Relaxed point defects in Co7Ni3 (Amm2)

Each is one defect in a periodic cell, named by the atoms that it adds and removes. Nearby atoms may have rearranged, and its site needn't be the most stable one. Unless it was free, the lattice is the bulk crystal's, which may come from another functional.

One interstitial P atom (Co63Ni27P, net moment 135.1 μB), relaxed in r2SCAN with the lattice free:
91
Lattice="0 5.3394 -8.5949 0 0 17.1898 10.6742 0 0" pbc="T T T"
Co 1.781 5.282 -6.946
Co 1.781 3.558 -5.156
Co 5.348 3.558 -5.115
Co 8.889 3.558 -5.115
Co 3.582 5.313 -5.137
Co 7.118 5.332 -5.113
Co 10.655 5.313 -5.137
Ni 0.007 3.558 -3.396
Ni 3.556 3.558 -3.396
Ni 7.118 3.558 -3.398
Co 1.781 5.301 -3.426
Co 3.569 1.802 -1.691
Co 7.118 1.785 -1.721
Co 10.668 1.802 -1.691
Ni 1.781 3.558 -1.672
Ni 5.337 3.558 -1.711
Ni 8.9 3.558 -1.711
Co 3.569 5.314 -1.691
Co 7.118 5.331 -1.721
Co 10.668 5.314 -1.691
Co 7.118 3.558 -0.05
Co 3.612 0.026 0.035
Co 7.118 0.014 -0.001
Co 10.625 0.026 0.035
Ni 5.365 1.782 -0.023
Ni 8.871 1.782 -0.023
Co 3.575 3.558 0.042
Co 10.662 3.558 0.042
Ni 5.365 5.333 -0.023
Ni 8.871 5.333 -0.023
Ni 1.781 1.841 0.078
Ni 1.781 5.275 0.078
Co 5.363 0.001 1.731
Co 8.874 0.001 1.731
Co 3.607 1.764 1.727
Co 7.118 1.765 1.731
Co 10.63 1.764 1.727
Co 5.426 3.558 1.666
Co 8.81 3.558 1.666
Co 1.781 3.558 1.777
Co 1.781 1.552 3.33
Co 3.786 3.558 3.333
Co 10.451 3.558 3.333
Co 5.359 1.754 3.485
Co 8.877 1.754 3.485
Co 7.118 3.558 3.452
Co 1.781 3.558 4.291
Co 5.319 0.007 5.189
Co 8.918 0.007 5.189
Ni 0.053 1.831 5.191
Ni 3.51 1.831 5.191
Ni 7.118 1.773 5.197
Co 5.37 3.558 5.181
Co 8.867 3.558 5.181
Ni 0.053 5.284 5.191
Ni 3.51 5.284 5.191
P 1.781 3.558 6.308
Ni 5.353 1.762 6.886
Ni 8.884 1.762 6.886
Co 7.118 3.558 6.891
Ni 1.781 1.581 6.987
Co 3.779 3.558 6.992
Co 10.457 3.558 6.992
Co 3.612 1.75 8.629
Co 10.625 1.75 8.629
Co 7.118 1.762 8.594
Ni 1.781 3.558 8.571
Ni 5.425 3.558 8.639
Ni 8.812 3.558 8.639
Co 1.781 1.833 10.244
Co 3.607 0.012 10.322
Co 7.118 0.011 10.326
Co 10.63 0.012 10.322
Co 5.363 1.775 10.326
Co 8.874 1.775 10.326
Co 3.583 3.558 10.3
Co 10.654 3.558 10.3
Co 7.118 3.558 10.371
Co 1.781 0.224 11.925
Co 5.359 0.022 12.08
Co 8.877 0.022 12.08
Co 3.582 1.803 12.053
Co 7.118 1.783 12.077
Co 10.655 1.803 12.053
Ni 7.118 0.003 13.792
Co 1.781 1.814 13.764
Co 5.319 1.769 13.783
Co 8.918 1.769 13.783
Ni 5.353 0.014 15.48
Ni 8.884 0.014 15.48
Ni 1.781 0.195 15.582
